Relaxed structures: Fm-3m NiSi2(111) on Fddd TiSi2(111)

9 cells of NiSi2(111) on 5 of TiSi2(111), with [2-31] along [11-2]; the film is strained by +3.1% and −3.1% in the plane and +0.2% along its normal. The learned potential PET-MAD placed the film on the substrate, for up to three pairs of terminations. DFT then relaxed up to 6 Å on each side of the interface, with the rest of the substrate held and the rest of the film rigid, and the same atoms of each slab alone.

The interface (36 Ni, 152 Si and 40 Ti atoms), relaxed in r2SCAN+rVV10:
228
Lattice="-2.3574 9.4581 0 -10.7125 -4.729 0 0 0 40.32" pbc="T T F"
Si -7.118 -0.76 7.096
Si -2.362 -0.76 7.096
Si -10.675 3.969 7.096
Si -5.919 3.969 7.096
Si -1.162 3.969 7.096
Si -10.578 -2.695 7.675
Si -9.378 2.034 7.675
Si -4.622 2.034 7.675
Si -8.179 6.763 7.675
Si -3.422 6.763 7.675
Ti -9.451 -0.42 8.019
Ti -4.694 -0.42 8.019
Ti -8.252 4.31 8.019
Ti -3.495 4.309 8.019
Ti -2.296 9.039 8.019
Ti -8.276 -3.191 8.819
Ti -11.833 1.538 8.819
Ti -7.077 1.538 8.819
Ti -2.32 1.538 8.819
Ti -5.877 6.267 8.819
Si -7.031 -0.974 9.431
Si -2.275 -0.974 9.431
Si -10.588 3.755 9.431
Si -5.832 3.755 9.431
Si -1.075 3.755 9.431
Si -10.624 -3.79 10.161
Si -9.424 0.939 10.161
Si -4.668 0.939 10.161
Si -8.225 5.668 10.161
Si -3.468 5.668 10.161
Si -9.494 -1.561 10.433
Si -4.738 -1.561 10.433
Si -8.295 3.168 10.433
Si -3.538 3.168 10.433
Si -2.339 7.897 10.433
Si -11.896 0.415 11.407
Si -7.139 0.415 11.407
Si -2.382 0.414 11.407
Si -10.696 5.143 11.407
Si -5.939 5.144 11.407
Ti -7.081 -2.147 11.717
Ti -10.638 2.582 11.717
Ti -5.882 2.582 11.717
Ti -1.125 2.582 11.717
Ti -4.682 7.311 11.717
Ti -9.471 -0.218 12.624
Ti -4.715 -0.218 12.624
Ti -8.272 4.511 12.624
Ti -3.515 4.511 12.624
Ti -2.316 9.24 12.624
Si -9.451 -2.74 12.948
Si -8.251 1.989 12.948
Si -3.495 1.989 12.948
Si -7.052 6.718 12.948
Si -2.295 6.718 12.948
Si -7.072 -0.826 13.877
Si -2.316 -0.826 13.877
Si -10.629 3.903 13.877
Si -5.873 3.903 13.877
Si -1.116 3.903 13.877
Si -10.692 1.402 14.158
Si -5.935 1.402 14.158
Si -1.179 1.402 14.158
Si -9.492 6.131 14.158
Si -4.736 6.131 14.158
Si -9.513 -1.414 15.087
Si -4.756 -1.414 15.087
Si -8.313 3.315 15.087
Si -3.557 3.315 15.087
Si -2.357 8.044 15.087
Ti -9.492 -3.936 15.411
Ti -8.293 0.793 15.411
Ti -3.536 0.793 15.411
Ti -7.093 5.522 15.411
Ti -2.337 5.522 15.411
Ti -7.122 -2.001 16.342
Ti -10.678 2.712 16.336
Ti -5.947 2.72 16.349
Ti -1.174 2.72 16.309
Ti -4.736 7.44 16.332
Si -10.646 0.208 16.628
Si -5.905 0.194 16.64
Si -1.133 0.181 16.618
Si -9.446 4.896 16.59
Si -4.699 4.893 16.577
Si -9.451 -2.603 17.535
Si -3.535 2.135 17.585
Si -8.3 2.167 17.623
Si -7.086 6.868 17.621
Si -2.292 6.853 17.595
Si -11.912 4.336 17.819
Si -2.377 4.362 17.822
Si -3.587 -0.407 17.879
Si -8.371 -0.321 17.875
Si -7.14 4.385 17.917
Si -9.483 6.231 18.608
Si -4.757 6.235 18.579
Si -1.228 1.532 18.675
Si -5.893 1.506 18.754
Si -10.681 1.546 18.852
Ti -10.726 -1.006 18.976
Ti -6.02 -0.979 19.18
Ti -4.705 3.77 19.206
Ti -3.511 8.487 19.178
Ti -9.48 3.777 19.329
Ti -9.618 -3.799 19.935
Ti -3.563 0.827 19.985
Ti -2.39 5.695 19.992
Si -8.522 -1.5 20.242
Ti -8.302 0.961 20.193
Si -6.961 3.104 20.223
Ti -7.168 5.622 20.243
Si -2.34 3.122 20.253
Si -11.858 3.175 20.342
Si -4.22 -1.457 20.894
Si -9.688 5.936 20.945
Si -4.651 6.509 20.88
Si -1.11 0.896 21.088
Si -11.193 -0.294 21.212
Si -4.686 2.476 21.4
Si -5.913 0.454 21.454
Si -8.714 3.226 22.078
Si -2.269 -0.856 22.343
Si -5.157 4.721 22.337
Si -12.163 1.619 22.378
Si -8.891 -0.422 22.464
Si -11.838 5.233 22.452
Si -8.06 6.79 22.503
Si -1.835 2.771 22.648
Ni -7.969 -2.468 23.134
Ni -7.573 1.319 23.076
Ni -3.697 6.537 23.087
Ni -4.46 -0.839 23.182
Ni -7.241 4.837 23.232
Ni -10.839 3.311 23.262
Ni -11.051 -0.294 23.405
Ni -0.938 0.784 23.403
Ni -3.981 3.04 23.421
Si -6.655 -0.651 23.89
Si -10.147 -2.295 24.032
Si -3.19 0.954 24.019
Si -9.722 1.479 23.998
Si -6.203 2.942 24.013
Si -9.429 5.006 23.952
Si -5.874 6.639 24.015
Si -2.319 8.244 23.979
Si -2.606 4.699 24.065
Si -7.541 1.281 25.434
Si -7.958 -2.436 25.482
Si -4.406 -0.83 25.494
Si -10.733 3.331 25.541
Si -7.168 4.888 25.513
Si -3.623 6.524 25.492
Si -11.101 -0.312 25.637
Si -0.857 0.725 25.627
Si -4.006 2.863 25.633
Ni -6.621 -0.686 26.26
Ni -9.383 5.086 26.309
Ni -5.816 6.659 26.324
Ni -2.238 8.223 26.328
Ni -10.153 -2.285 26.359
Ni -3.068 0.888 26.372
Ni -9.73 1.42 26.354
Ni -6.228 2.978 26.377
Ni -2.628 4.608 26.379
Si -8.796 -0.543 27.109
Si -5.271 1.024 27.116
Si -11.959 1.58 27.132
Si -1.68 2.623 27.107
Si -8.416 3.15 27.12
Si -4.858 4.721 27.123
Si -11.578 5.221 27.104
Si -8.023 6.819 27.083
Si -4.451 8.388 27.115
Si -10.14 -2.291 28.667
Si -6.569 -0.715 28.667
Si -2.998 0.862 28.667
Si -9.735 1.387 28.667
Si -6.165 2.963 28.667
Si -2.594 4.54 28.667
Si -9.331 5.065 28.667
Si -5.76 6.641 28.667
Si -2.189 8.218 28.667
Ni -8.779 -0.561 29.424
Ni -5.208 1.015 29.424
Ni -11.945 1.541 29.424
Ni -1.637 2.592 29.424
Ni -8.374 3.117 29.424
Ni -4.803 4.693 29.424
Ni -11.541 5.219 29.424
Ni -7.97 6.795 29.424
Ni -4.399 8.372 29.424
Si -7.828 -2.504 30.225
Si -4.258 -0.927 30.225
Si -10.995 -0.402 30.225
Si -0.687 0.649 30.225
Si -7.424 1.174 30.225
Si -3.853 2.751 30.225
Si -10.59 3.276 30.225
Si -7.019 4.853 30.225
Si -3.449 6.429 30.225
Si -8.799 -0.552 31.784
Si -5.228 1.024 31.784
Si -11.965 1.55 31.784
Si -1.657 2.601 31.784
Si -8.394 3.126 31.784
Si -4.823 4.703 31.784
Si -11.561 5.228 31.784
Si -7.99 6.804 31.784
Si -4.419 8.381 31.784
Ni -7.843 -2.5 32.511
Ni -4.272 -0.924 32.511
Ni -11.009 -0.398 32.511
Ni -0.701 0.652 32.511
Ni -7.438 1.178 32.511
Ni -3.867 2.754 32.511
Ni -10.605 3.28 32.511
Ni -7.034 4.856 32.511
Ni -3.463 6.432 32.511
Si -10.054 -2.342 33.276
Si -6.483 -0.765 33.276
Si -2.912 0.811 33.276
Si -9.65 1.337 33.276
Si -6.079 2.913 33.276
Si -2.508 4.489 33.276
Si -9.245 5.015 33.276
Si -5.674 6.591 33.276
Si -2.103 8.167 33.276

The strained slab of Fm-3m NiSi2(111) alone (36 Ni and 72 Si atoms), relaxed in r2SCAN+rVV10:
108
Lattice="-2.3574 9.4581 0 -10.7125 -4.729 0 0 0 24" pbc="T T F"
Si -9.369 -4.126 6.646
Si -5.798 -2.549 6.646
Si -2.227 -0.973 6.646
Si -8.964 -0.448 6.646
Si -5.393 1.129 6.646
Si -12.13 1.654 6.646
Si -1.823 2.705 6.646
Si -8.56 3.231 6.646
Si -4.989 4.807 6.646
Ni -8.018 -2.389 7.373
Ni -4.447 -0.813 7.374
Ni -11.184 -0.287 7.373
Ni -0.876 0.764 7.374
Ni -7.613 1.289 7.374
Ni -4.043 2.866 7.374
Ni -10.78 3.391 7.374
Ni -7.209 4.967 7.374
Ni -3.638 6.544 7.374
Si -10.233 -2.236 8.086
Si -6.662 -0.66 8.086
Si -3.091 0.917 8.086
Si -9.828 1.442 8.086
Si -6.257 3.019 8.086
Si -2.687 4.595 8.086
Si -9.424 5.12 8.086
Si -5.853 6.697 8.086
Si -2.282 8.273 8.086
Si -8.001 -2.389 9.653
Si -4.43 -0.812 9.653
Si -11.167 -0.287 9.653
Si -0.859 0.764 9.653
Si -7.596 1.29 9.653
Si -4.025 2.866 9.653
Si -10.763 3.391 9.653
Si -7.192 4.968 9.653
Si -3.621 6.544 9.653
Ni -10.217 -2.232 10.443
Ni -6.646 -0.655 10.443
Ni -3.075 0.921 10.443
Ni -9.813 1.447 10.443
Ni -6.242 3.023 10.443
Ni -2.671 4.599 10.443
Ni -9.408 5.125 10.443
Ni -5.837 6.701 10.443
Ni -2.267 8.278 10.443
Si -8.858 -0.503 11.224
Si -5.287 1.074 11.224
Si -12.024 1.599 11.224
Si -1.716 2.65 11.224
Si -8.454 3.175 11.224
Si -4.883 4.752 11.224
Si -11.62 5.277 11.224
Si -8.049 6.854 11.224
Si -4.478 8.43 11.224
Si -10.196 -2.244 12.775
Si -6.625 -0.667 12.775
Si -3.054 0.909 12.775
Si -9.791 1.434 12.775
Si -6.221 3.011 12.775
Si -2.65 4.587 12.775
Si -9.387 5.113 12.775
Si -5.816 6.689 12.775
Si -2.245 8.265 12.775
Ni -8.835 -0.514 13.532
Ni -5.264 1.063 13.532
Ni -12.001 1.588 13.532
Ni -1.693 2.639 13.532
Ni -8.431 3.164 13.532
Ni -4.86 4.741 13.532
Ni -11.597 5.266 13.532
Ni -8.026 6.843 13.532
Ni -4.455 8.419 13.532
Si -7.884 -2.456 14.333
Si -4.314 -0.88 14.333
Si -11.051 -0.355 14.333
Si -0.743 0.696 14.333
Si -7.48 1.222 14.333
Si -3.909 2.798 14.333
Si -10.646 3.324 14.333
Si -7.076 4.9 14.333
Si -3.505 6.476 14.333
Si -8.855 -0.504 15.892
Si -5.284 1.072 15.892
Si -12.021 1.597 15.892
Si -1.713 2.648 15.892
Si -8.45 3.174 15.892
Si -4.88 4.75 15.892
Si -11.617 5.275 15.892
Si -8.046 6.852 15.892
Si -4.475 8.428 15.892
Ni -7.899 -2.453 16.619
Ni -4.328 -0.877 16.619
Ni -11.065 -0.351 16.619
Ni -0.757 0.7 16.619
Ni -7.494 1.225 16.619
Ni -3.924 2.802 16.619
Ni -10.661 3.327 16.619
Ni -7.09 4.903 16.619
Ni -3.519 6.48 16.619
Si -10.11 -2.294 17.384
Si -6.539 -0.718 17.384
Si -2.969 0.859 17.384
Si -9.706 1.384 17.384
Si -6.135 2.96 17.384
Si -2.564 4.537 17.384
Si -9.301 5.062 17.384
Si -5.73 6.639 17.384
Si -2.16 8.215 17.384
